Relaxed structures from a DFT study of the 1/2⟨111⟩ edge dislocation in Ta (Im-3m)

They can include metastable forms and reference structures, such as a clean host or a free molecule. Learned potentials proposed many of the starting structures, and made any amorphous part.

A clean dipole's atoms and cell (Ta609), relaxed in PBEsol:
609
Lattice="41.2415 0 0 0.5016 32.5296 -2.6796 0 0 8.0389" pbc="T T T"
Ta 39.304 32.378 -2.668
Ta 6.276 16.534 -1.361
Ta 9.036 16.64 -1.362
Ta 11.807 16.676 -1.352
Ta 31.061 20.522 -1.354
Ta 28.353 20.646 -1.382
Ta 25.651 20.835 -1.389
Ta 22.938 20.995 -1.377
Ta 20.193 21.128 -1.366
Ta 17.418 21.238 -1.359
Ta 11.814 21.344 -1.353
Ta 14.621 21.315 -1.356
Ta 29.3 25.401 -1.405
Ta 26.255 25.569 -1.37
Ta 23.32 25.693 -1.359
Ta 8.957 25.955 -1.352
Ta 11.822 25.98 -1.352
Ta 3.055 30.348 -1.356
Ta 5.993 30.463 -1.361
Ta 8.915 30.546 -1.359
Ta 11.829 30.582 -1.352
Ta 39.32 16.1 -1.326
Ta 0.808 16.246 -1.339
Ta 20.067 16.369 -1.337
Ta 17.332 16.516 -1.336
Ta 14.577 16.631 -1.34
Ta 33.765 20.546 -1.29
Ta 36.472 20.701 -1.28
Ta 39.178 20.874 -1.289
Ta 0.661 21.018 -1.309
Ta 3.417 21.141 -1.327
Ta 6.202 21.244 -1.339
Ta 9.005 21.317 -1.348
Ta 32.519 25.363 -1.306
Ta 35.656 25.449 -1.276
Ta 38.648 25.591 -1.308
Ta 41.569 25.701 -1.327
Ta 3.215 25.801 -1.342
Ta 20.428 25.8 -1.349
Ta 6.089 25.89 -1.349
Ta 17.554 25.891 -1.348
Ta 14.687 25.957 -1.35
Ta 29.504 29.932 -1.346
Ta 32.449 29.888 -1.326
Ta 35.398 29.954 -1.319
Ta 26.542 30.053 -1.343
Ta 38.364 30.077 -1.332
Ta 23.568 30.201 -1.335
Ta 41.337 30.214 -1.346
Ta 20.603 30.345 -1.331
Ta 17.663 30.467 -1.333
Ta 14.742 30.552 -1.341
Ta 8.344 9.513 -0.165
Ta 30.236 22.93 -0.157
Ta 5.683 9.326 -0.088
Ta 10.951 9.616 -0.102
Ta 27.626 23.116 -0.109
Ta 24.934 23.285 -0.066
Ta 21.143 0.026 0
Ta 18.18 0.17 0.005
Ta 9.379 0.326 -0.021
Ta 12.303 0.343 -0.007
Ta 15.233 0.287 0.004
Ta 27.127 4.319 -0.002
Ta 30.022 4.263 0.005
Ta 32.912 4.258 0.012
Ta 35.805 4.304 0.015
Ta 24.221 4.415 -0.007
Ta 38.706 4.388 0.014
Ta 0.382 4.497 0.009
Ta 21.29 4.537 -0.008
Ta 3.331 4.623 -0.003
Ta 18.323 4.683 0.003
Ta 6.316 4.765 -0.023
Ta 15.319 4.84 0.016
Ta 9.322 4.892 -0.032
Ta 12.32 4.913 -0.006
Ta 27.229 8.932 0.014
Ta 30.063 8.88 0.011
Ta 32.9 8.874 0.009
Ta 35.737 8.914 0.004
Ta 24.405 9.017 0.02
Ta 38.567 8.991 -0.006
Ta 0.145 9.085 -0.021
Ta 21.6 9.121 0.032
Ta 2.94 9.194 -0.048
Ta 30.1 13.541 0.008
Ta 32.89 13.53 0.011
Ta 27.323 13.614 0.008
Ta 35.675 13.581 0.009
Ta 24.566 13.733 0.01
Ta 38.443 13.684 -0.001
Ta 41.193 13.814 -0.011
Ta 21.83 13.876 0.017
Ta 2.683 13.959 -0.027
Ta 19.109 14.032 0.022
Ta 5.405 14.111 -0.036
Ta 16.391 14.197 0.024
Ta 8.13 14.262 -0.043
Ta 10.884 14.337 -0.022
Ta 13.652 14.315 0.013
Ta 30.116 18.22 -0.014
Ta 32.885 18.202 0.021
Ta 27.377 18.334 -0.026
Ta 35.638 18.279 0.041
Ta 38.362 18.432 0.033
Ta 24.658 18.499 -0.025
Ta 41.084 18.584 0.024
Ta 2.575 18.729 0.008
Ta 21.938 18.655 -0.02
Ta 19.202 18.799 -0.013
Ta 5.325 18.858 -0.002
Ta 16.446 18.92 -0.01
Ta 8.095 18.959 -0.011
Ta 10.88 19.008 -0.014
Ta 13.669 18.994 -0.01
Ta 40.83 23.348 0.044
Ta 22.17 23.412 -0.035
Ta 2.384 23.456 0.018
Ta 5.204 23.55 0.003
Ta 19.366 23.516 -0.022
Ta 8.035 23.625 -0.007
Ta 16.543 23.602 -0.016
Ta 10.872 23.664 -0.012
Ta 13.709 23.656 -0.014
Ta 31.458 27.623 0.004
Ta 34.456 27.648 0.03
Ta 28.459 27.692 -0.019
Ta 25.455 27.849 -0.006
Ta 37.462 27.778 0.02
Ta 40.446 27.919 0
Ta 2.151 28.045 -0.012
Ta 22.486 27.995 0.005
Ta 19.554 28.118 0.005
Ta 5.068 28.153 -0.016
Ta 7.969 28.236 -0.018
Ta 16.647 28.215 0
Ta 10.862 28.28 -0.015
Ta 13.752 28.273 -0.007
Ta 28.543 32.247 -0.006
Ta 31.472 32.193 0.005
Ta 34.397 32.213 0.018
Ta 37.335 32.298 0.018
Ta 25.596 32.362 -0.007
Ta 40.291 32.422 0.008
Ta 22.634 32.505 -0.003
Ta 18.834 9.247 0.062
Ta 16.138 9.414 0.104
Ta 32.811 22.92 0.11
Ta 38.083 23.217 0.084
Ta 13.528 9.604 0.158
Ta 35.418 23.033 0.158
Ta 29.033 1.983 1.339
Ta 31.946 1.955 1.35
Ta 26.113 2.066 1.331
Ta 23.173 2.187 1.328
Ta 2.44 2.328 1.343
Ta 20.209 2.331 1.332
Ta 5.413 2.465 1.329
Ta 17.235 2.479 1.34
Ta 8.378 2.587 1.316
Ta 11.326 2.65 1.325
Ta 14.272 2.602 1.343
Ta 26.219 6.643 1.345
Ta 29.086 6.579 1.347
Ta 31.95 6.557 1.349
Ta 34.816 6.584 1.349
Ta 23.345 6.734 1.346
Ta 37.684 6.65 1.346
Ta 40.559 6.74 1.339
Ta 2.205 6.84 1.324
Ta 5.128 6.951 1.305
Ta 8.126 7.095 1.271
Ta 11.271 7.173 1.309
Ta 31.957 11.193 1.35
Ta 34.766 11.222 1.345
Ta 37.568 11.296 1.336
Ta 40.352 11.4 1.323
Ta 1.866 11.524 1.306
Ta 4.588 11.669 1.286
Ta 7.295 11.844 1.278
Ta 10.002 11.995 1.289
Ta 29.192 15.903 1.338
Ta 31.962 15.862 1.35
Ta 26.436 16.016 1.333
Ta 40.231 16.148 1.35
Ta 23.7 16.162 1.334
Ta 1.717 16.297 1.336
Ta 20.976 16.318 1.341
Ta 4.448 16.443 1.323
Ta 18.246 16.469 1.345
Ta 7.194 16.575 1.317
Ta 15.498 16.599 1.341
Ta 9.959 16.661 1.32
Ta 12.731 16.67 1.332
Ta 31.963 20.512 1.35
Ta 29.256 20.591 1.302
Ta 26.553 20.775 1.291
Ta 23.845 20.945 1.297
Ta 21.112 21.086 1.311
Ta 4.343 21.178 1.348
Ta 18.346 21.204 1.318
Ta 7.135 21.273 1.337
Ta 9.941 21.332 1.33
Ta 12.75 21.34 1.326
Ta 15.555 21.294 1.323
Ta 30.335 25.369 1.284
Ta 27.247 25.521 1.302
Ta 1.292 25.736 1.346
Ta 24.292 25.654 1.317
Ta 4.174 25.832 1.335
Ta 21.39 25.766 1.329
Ta 7.046 25.915 1.33
Ta 15.642 25.939 1.331
Ta 18.511 25.863 1.332
Ta 9.912 25.968 1.328
Ta 12.777 25.978 1.328
Ta 30.487 29.905 1.337
Ta 27.532 30.007 1.334
Ta 39.355 30.122 1.343
Ta 24.559 30.151 1.342
Ta 1.084 30.26 1.33
Ta 21.588 30.299 1.348
Ta 4.036 30.389 1.322
Ta 18.64 30.43 1.348
Ta 6.969 30.495 1.319
Ta 15.714 30.528 1.341
Ta 9.887 30.565 1.322
Ta 12.799 30.58 1.331
Ta 34.859 1.993 1.357
Ta 37.782 2.078 1.358
Ta 40.721 2.194 1.353
Ta 20.454 6.84 1.356
Ta 17.521 6.963 1.367
Ta 14.482 7.13 1.401
Ta 29.15 11.22 1.353
Ta 26.352 11.296 1.357
Ta 23.576 11.405 1.363
Ta 20.83 11.537 1.374
Ta 18.116 11.696 1.386
Ta 15.413 11.884 1.38
Ta 12.705 12.013 1.354
Ta 34.733 15.9 1.36
Ta 37.492 16.008 1.358
Ta 34.669 20.587 1.396
Ta 37.373 20.762 1.399
Ta 40.082 20.925 1.385
Ta 1.576 21.061 1.364
Ta 33.581 25.363 1.412
Ta 36.67 25.505 1.389
Ta 39.628 25.629 1.366
Ta 33.43 29.9 1.36
Ta 36.383 29.99 1.358
Ta 9.211 9.579 2.492
Ta 28.501 23.042 2.538
Ta 7.319 4.816 2.649
Ta 3.861 9.235 2.618
Ta 6.581 9.38 2.576
Ta 3.591 14.008 2.649
Ta 6.312 14.165 2.64
Ta 9.044 14.298 2.639
Ta 31.104 22.922 2.585
Ta 25.841 23.236 2.603
Ta 23.097 23.372 2.635
Ta 1.511 0.03 2.676
Ta 19.167 0.124 2.683
Ta 4.472 0.164 2.665
Ta 7.422 0.278 2.657
Ta 10.354 0.34 2.662
Ta 13.278 0.332 2.678
Ta 16.212 0.253 2.685
Ta 28.093 4.295 2.679
Ta 30.985 4.255 2.687
Ta 33.876 4.268 2.694
Ta 36.771 4.329 2.695
Ta 25.191 4.38 2.674
Ta 39.676 4.422 2.692
Ta 1.361 4.538 2.686
Ta 22.271 4.494 2.671
Ta 19.316 4.632 2.678
Ta 4.322 4.67 2.67
Ta 16.323 4.788 2.691
Ta 10.321 4.908 2.657
Ta 13.32 4.9 2.684
Ta 28.172 8.91 2.692
Ta 31.008 8.872 2.691
Ta 33.846 8.882 2.688
Ta 36.682 8.937 2.681
Ta 25.345 8.986 2.697
Ta 39.509 9.021 2.669
Ta 1.08 9.119 2.652
Ta 22.532 9.084 2.705
Ta 19.75 9.203 2.731
Ta 11.803 9.609 2.682
Ta 31.03 13.53 2.689
Ta 33.82 13.54 2.691
Ta 28.247 13.583 2.687
Ta 36.6 13.611 2.686
Ta 25.483 13.69 2.689
Ta 39.362 13.725 2.676
Ta 22.74 13.827 2.693
Ta 0.864 13.861 2.664
Ta 20.015 13.979 2.701
Ta 17.297 14.142 2.702
Ta 11.808 14.34 2.669
Ta 14.569 14.287 2.7
Ta 31.037 18.203 2.677
Ta 33.807 18.217 2.711
Ta 28.286 18.286 2.654
Ta 36.548 18.326 2.719
Ta 25.564 18.445 2.655
Ta 39.269 18.484 2.71
Ta 0.752 18.634 2.698
Ta 22.846 18.604 2.657
Ta 3.49 18.774 2.684
Ta 20.116 18.753 2.665
Ta 6.246 18.896 2.674
Ta 17.367 18.883 2.668
Ta 9.022 18.982 2.667
Ta 11.81 19.01 2.667
Ta 14.597 18.976 2.67
Ta 0.516 23.386 2.712
Ta 3.322 23.488 2.692
Ta 20.303 23.484 2.655
Ta 6.146 23.578 2.679
Ta 8.98 23.643 2.67
Ta 14.655 23.643 2.665
Ta 17.485 23.576 2.662
Ta 11.818 23.667 2.667
Ta 32.457 27.621 2.692
Ta 29.459 27.656 2.665
Ta 35.455 27.68 2.712
Ta 26.453 27.797 2.669
Ta 38.46 27.825 2.693
Ta 23.471 27.949 2.682
Ta 41.432 27.962 2.674
Ta 3.126 28.083 2.666
Ta 20.528 28.08 2.685
Ta 6.036 28.184 2.663
Ta 17.614 28.186 2.681
Ta 8.934 28.256 2.662
Ta 11.825 28.284 2.667
Ta 14.716 28.259 2.675
Ta 29.521 32.222 2.675
Ta 32.446 32.192 2.69
Ta 35.374 32.235 2.699
Ta 26.581 32.319 2.671
Ta 38.319 32.336 2.695
Ta 23.622 32.456 2.675
Ta 41.278 32.467 2.684
Ta 17.029 9.351 2.764
Ta 14.397 9.56 2.843
Ta 36.295 23.103 2.803
Ta 38.991 23.264 2.751
Ta 33.68 22.926 2.853
Ta 9.166 7.15 3.935
Ta 27.088 2.034 4.013
Ta 30.004 1.966 4.022
Ta 32.917 1.961 4.033
Ta 35.832 2.017 4.037
Ta 24.156 2.144 4.008
Ta 38.759 2.114 4.036
Ta 0.464 2.237 4.03
Ta 21.2 2.281 4.01
Ta 3.431 2.375 4.018
Ta 18.227 2.43 4.017
Ta 6.404 2.51 4.003
Ta 9.363 2.617 3.995
Ta 12.308 2.646 4.014
Ta 15.258 2.566 4.023
Ta 27.175 6.618 4.025
Ta 30.041 6.566 4.028
Ta 32.905 6.561 4.029
Ta 35.771 6.603 4.028
Ta 24.305 6.701 4.025
Ta 38.641 6.678 4.024
Ta 0.278 6.772 4.015
Ta 21.421 6.803 4.031
Ta 3.174 6.875 3.996
Ta 18.506 6.92 4.043
Ta 6.114 6.992 3.977
Ta 12.393 7.173 4.039
Ta 30.085 11.206 4.031
Ta 32.893 11.197 4.028
Ta 35.701 11.242 4.022
Ta 27.283 11.266 4.035
Ta 38.499 11.329 4.012
Ta 24.498 11.366 4.04
Ta 41.274 11.44 3.998
Ta 21.741 11.49 4.049
Ta 2.777 11.57 3.978
Ta 5.491 11.724 3.961
Ta 8.195 11.905 3.959
Ta 10.902 12.019 3.986
Ta 13.606 11.985 4.049
Ta 30.114 15.88 4.021
Ta 32.886 15.866 4.034
Ta 35.655 15.93 4.04
Ta 27.352 15.972 4.014
Ta 24.61 16.112 4.012
Ta 38.407 16.053 4.036
Ta 41.141 16.197 4.025
Ta 2.627 16.346 4.011
Ta 21.884 16.266 4.018
Ta 19.157 16.42 4.024
Ta 5.361 16.489 4
Ta 8.114 16.611 3.996
Ta 16.416 16.56 4.023
Ta 10.883 16.673 4.003
Ta 13.655 16.655 4.016
Ta 30.16 20.549 3.989
Ta 27.454 20.711 3.973
Ta 24.749 20.892 3.973
Ta 22.027 21.042 3.987
Ta 2.495 21.102 4.038
Ta 5.271 21.212 4.024
Ta 19.271 21.167 3.996
Ta 8.069 21.298 4.014
Ta 10.877 21.341 4.008
Ta 13.686 21.33 4.005
Ta 16.487 21.268 4.001
Ta 31.396 25.365 4.003
Ta 28.26 25.462 3.969
Ta 25.27 25.613 3.993
Ta 22.353 25.73 4.005
Ta 40.601 25.666 4.039
Ta 2.254 25.769 4.021
Ta 19.469 25.833 4.012
Ta 5.132 25.862 4.012
Ta 8.002 25.937 4.008
Ta 16.598 25.917 4.011
Ta 10.867 25.977 4.007
Ta 13.732 25.97 4.009
Ta 31.468 29.89 4.024
Ta 34.413 29.923 4.041
Ta 28.518 29.967 4.013
Ta 37.372 30.032 4.033
Ta 25.55 30.102 4.019
Ta 40.346 30.168 4.018
Ta 2.071 30.305 4.006
Ta 22.577 30.251 4.026
Ta 5.016 30.427 4
Ta 19.62 30.389 4.029
Ta 7.943 30.523 3.999
Ta 16.687 30.5 4.024
Ta 10.858 30.577 4.004
Ta 13.77 30.569 4.015
Ta 15.521 7.068 4.065
Ta 19.018 11.639 4.063
Ta 16.313 11.819 4.064
Ta 32.864 20.52 4.053
Ta 35.572 20.639 4.078
Ta 38.276 20.819 4.075
Ta 40.99 20.973 4.057
Ta 34.616 25.392 4.1
Ta 37.663 25.55 4.058
Ta 7.47 9.441 5.23
Ta 10.083 9.613 5.188
Ta 29.366 22.97 5.192
Ta 5.457 0.205 5.341
Ta 8.401 0.305 5.337
Ta 11.329 0.346 5.347
Ta 5.317 4.717 5.342
Ta 8.323 4.861 5.324
Ta 11.321 4.917 5.346
Ta 40.449 9.053 5.344
Ta 2.012 9.155 5.323
Ta 4.777 9.278 5.284
Ta 1.774 13.909 5.338
Ta 4.498 14.059 5.326
Ta 7.22 14.217 5.317
Ta 9.962 14.323 5.326
Ta 29.199 18.247 5.337
Ta 26.47 18.389 5.334
Ta 23.752 18.552 5.335
Ta 21.028 18.705 5.343
Ta 18.286 18.842 5.347
Ta 9.95 18.998 5.345
Ta 12.74 19.006 5.348
Ta 15.523 18.951 5.349
Ta 26.737 23.18 5.271
Ta 24.019 23.329 5.304
Ta 21.238 23.449 5.331
Ta 18.426 23.547 5.339
Ta 15.599 23.625 5.344
Ta 9.926 23.656 5.348
Ta 12.763 23.664 5.346
Ta 27.455 27.743 5.344
Ta 4.098 28.119 5.344
Ta 7.003 28.212 5.342
Ta 9.898 28.271 5.343
Ta 12.789 28.282 5.349
Ta 2.499 0.076 5.352
Ta 20.154 0.075 5.361
Ta 17.195 0.214 5.365
Ta 14.255 0.313 5.361
Ta 26.16 4.348 5.355
Ta 29.057 4.276 5.361
Ta 31.949 4.253 5.369
Ta 34.84 4.283 5.374
Ta 37.738 4.357 5.374
Ta 23.247 4.453 5.351
Ta 40.649 4.459 5.37
Ta 2.344 4.58 5.361
Ta 20.305 4.583 5.354
Ta 17.325 4.734 5.366
Ta 14.319 4.878 5.373
Ta 29.117 8.893 5.371
Ta 31.954 8.87 5.37
Ta 34.792 8.896 5.366
Ta 23.467 9.05 5.381
Ta 26.286 8.958 5.374
Ta 37.625 8.963 5.357
Ta 20.672 9.16 5.4
Ta 17.926 9.295 5.432
Ta 31.96 13.527 5.369
Ta 26.401 13.65 5.368
Ta 29.173 13.559 5.366
Ta 34.748 13.557 5.37
Ta 37.523 13.645 5.362
Ta 23.652 13.779 5.371
Ta 40.279 13.768 5.352
Ta 20.922 13.927 5.379
Ta 18.203 14.086 5.381
Ta 15.482 14.246 5.383
Ta 12.732 14.333 5.361
Ta 31.961 18.197 5.369
Ta 34.724 18.242 5.398
Ta 37.455 18.378 5.395
Ta 40.177 18.535 5.387
Ta 1.662 18.682 5.372
Ta 4.406 18.817 5.36
Ta 7.17 18.93 5.35
Ta 31.957 22.928 5.367
Ta 39.907 23.307 5.416
Ta 1.449 23.422 5.383
Ta 4.263 23.52 5.367
Ta 7.09 23.603 5.355
Ta 30.458 27.635 5.354
Ta 33.457 27.63 5.38
Ta 36.46 27.727 5.386
Ta 24.461 27.9 5.358
Ta 39.455 27.873 5.365
Ta 1.173 28.004 5.35
Ta 21.505 28.039 5.365
Ta 15.681 28.239 5.357
Ta 18.583 28.154 5.362
Ta 30.497 32.204 5.359
Ta 33.421 32.198 5.375
Ta 27.563 32.28 5.351
Ta 36.353 32.263 5.379
Ta 24.61 32.408 5.353
Ta 1.024 32.513 5.36
Ta 15.261 9.486 5.495
Ta 12.658 9.616 5.461
Ta 34.552 22.964 5.543
Ta 37.185 23.164 5.458
Ta 7.108 7.038 6.646
Ta 10.201 7.175 6.627
Ta 6.393 11.782 6.637
Ta 9.098 11.956 6.64
Ta 28.061 2.006 6.695
Ta 30.975 1.957 6.705
Ta 33.888 1.974 6.714
Ta 36.806 2.046 6.718
Ta 25.135 2.103 6.688
Ta 22.188 2.233 6.688
Ta 39.739 2.153 6.714
Ta 1.451 2.282 6.706
Ta 4.422 2.42 6.693
Ta 19.218 2.381 6.694
Ta 16.244 2.526 6.702
Ta 7.394 2.551 6.678
Ta 10.346 2.64 6.677
Ta 13.289 2.63 6.7
Ta 28.131 6.596 6.706
Ta 30.995 6.559 6.708
Ta 33.86 6.57 6.708
Ta 36.727 6.625 6.706
Ta 25.262 6.671 6.704
Ta 39.6 6.708 6.701
Ta 1.241 6.805 6.689
Ta 22.384 6.767 6.707
Ta 4.147 6.912 6.67
Ta 19.483 6.879 6.719
Ta 16.531 7.01 6.733
Ta 28.215 11.241 6.713
Ta 31.021 11.196 6.71
Ta 33.829 11.207 6.706
Ta 25.424 11.329 6.718
Ta 36.636 11.267 6.699
Ta 22.657 11.446 6.725
Ta 39.427 11.363 6.688
Ta 0.951 11.481 6.672
Ta 3.685 11.618 6.651
Ta 19.922 11.586 6.738
Ta 17.214 11.755 6.745
Ta 14.511 11.94 6.735
Ta 11.804 12.025 6.69
Ta 28.271 15.934 6.695
Ta 31.038 15.866 6.705
Ta 33.81 15.879 6.717
Ta 36.575 15.967 6.719
Ta 25.522 16.063 6.692
Ta 22.791 16.213 6.695
Ta 3.537 16.395 6.686
Ta 13.446 7.167 6.755
Ta 3.486 0.121 8.027
Ta 6.441 0.244 8.018
